Relaxed surfaces of Ni2TaAl (Fm-3m)

Miller indices refer to the conventional cell with roughly a = 5.9 Å. A slab's termination, or an adsorbate's site, needn't be the most stable one. Unless it was free, the lattice is the bulk crystal's, which may come from another functional.

A (111) slab with Al beyond the crystal's formula (Al5Ni8Ta4), relaxed in r2SCAN:
17
Lattice="4.1968 0 0 -2.0984 3.6345 0 0 0 28.6066" pbc="T T F"
Al 0 2.423 7.636
Ni 2.098 1.212 8.315
Ta 0 0 9.048
Ni 0 2.423 10.176
Al 2.098 1.212 10.839
Ni 0 0 11.677
Ta 0 2.423 12.613
Ni 2.098 1.212 13.411
Al 0 0 14.303
Ni 0 2.423 15.196
Ta 2.098 1.212 15.994
Ni 0 0 16.93
Al 0 2.423 17.767
Ni 2.098 1.212 18.431
Ta 0 0 19.558
Ni 0 2.423 20.292
Al 2.098 1.212 20.97

A (111) slab with Al2Ni2 beyond the crystal's formula (Al8Ni14Ta6), relaxed in r2SCAN:
28
Lattice="4.1968 0 0 0 7.269 0 0 0 26.8933" pbc="T T F"
Ni 0 7.254 7.776
Al 2.098 6.053 8.338
Al 0 2.367 8.423
Ni 2.098 1.183 9.125
Ni 0 4.819 9.165
Ta 2.098 3.603 9.898
Ta 0 7.238 10.051
Ni 2.098 5.984 10.856
Ni 0 2.413 11.002
Al 2.098 1.192 11.698
Al 0 4.828 11.722
Ni 2.098 3.6 12.462
Ni 0 0.04 12.675
Ta 2.098 6.028 13.417
Ta 0 2.453 13.477
Ni 2.098 1.171 14.218
Ni 0 4.88 14.431
Al 0 0.019 15.195
Al 2.098 3.652 15.171
Ni 2.098 6.068 15.891
Ni 0 2.497 16.037
Ta 2.098 1.243 16.842
Ta 0 4.878 16.996
Ni 2.098 3.662 17.728
Ni 0 0.028 17.768
Al 2.098 6.113 18.47
Al 0 2.428 18.555
Ni 2.098 1.227 19.118

A (111) slab with Al3Ni2 beyond the crystal's formula (Al6Ni8Ta3), relaxed in r2SCAN:
17
Lattice="4.1968 0 0 -2.0984 3.6345 0 0 0 28.6066" pbc="T T F"
Al 0 0 7.65
Ni 0 2.423 8.429
Al 2.098 1.212 9.102
Ni 0 0 10.055
Ta 0 2.423 10.889
Ni 2.098 1.212 11.712
Al 0 0 12.592
Ni 0 2.423 13.479
Ta 2.098 1.212 14.303
Ni 0 0 15.128
Al 0 2.423 16.015
Ni 2.098 1.212 16.895
Ta 0 0 17.718
Ni 0 2.423 18.551
Al 2.098 1.212 19.504
Ni 0 0 20.177
Al 0 2.423 20.957

A (111) slab with AlNi2 beyond the crystal's formula (Al4Ni8Ta3), relaxed in r2SCAN:
15
Lattice="4.1968 0 0 -2.0984 3.6345 0 0 0 26.8933" pbc="T T F"
Ni 0 0 7.733
Al 0 2.423 8.313
Ni 2.098 1.212 9.059
Ta 0 0 10.017
Ni 0 2.423 10.914
Al 2.098 1.212 11.7
Ni 0 0 12.627
Ta 0 2.423 13.447
Ni 2.098 1.212 14.266
Al 0 0 15.193
Ni 0 2.423 15.979
Ta 2.098 1.212 16.877
Ni 0 0 17.834
Al 0 2.423 18.58
Ni 2.098 1.212 19.16
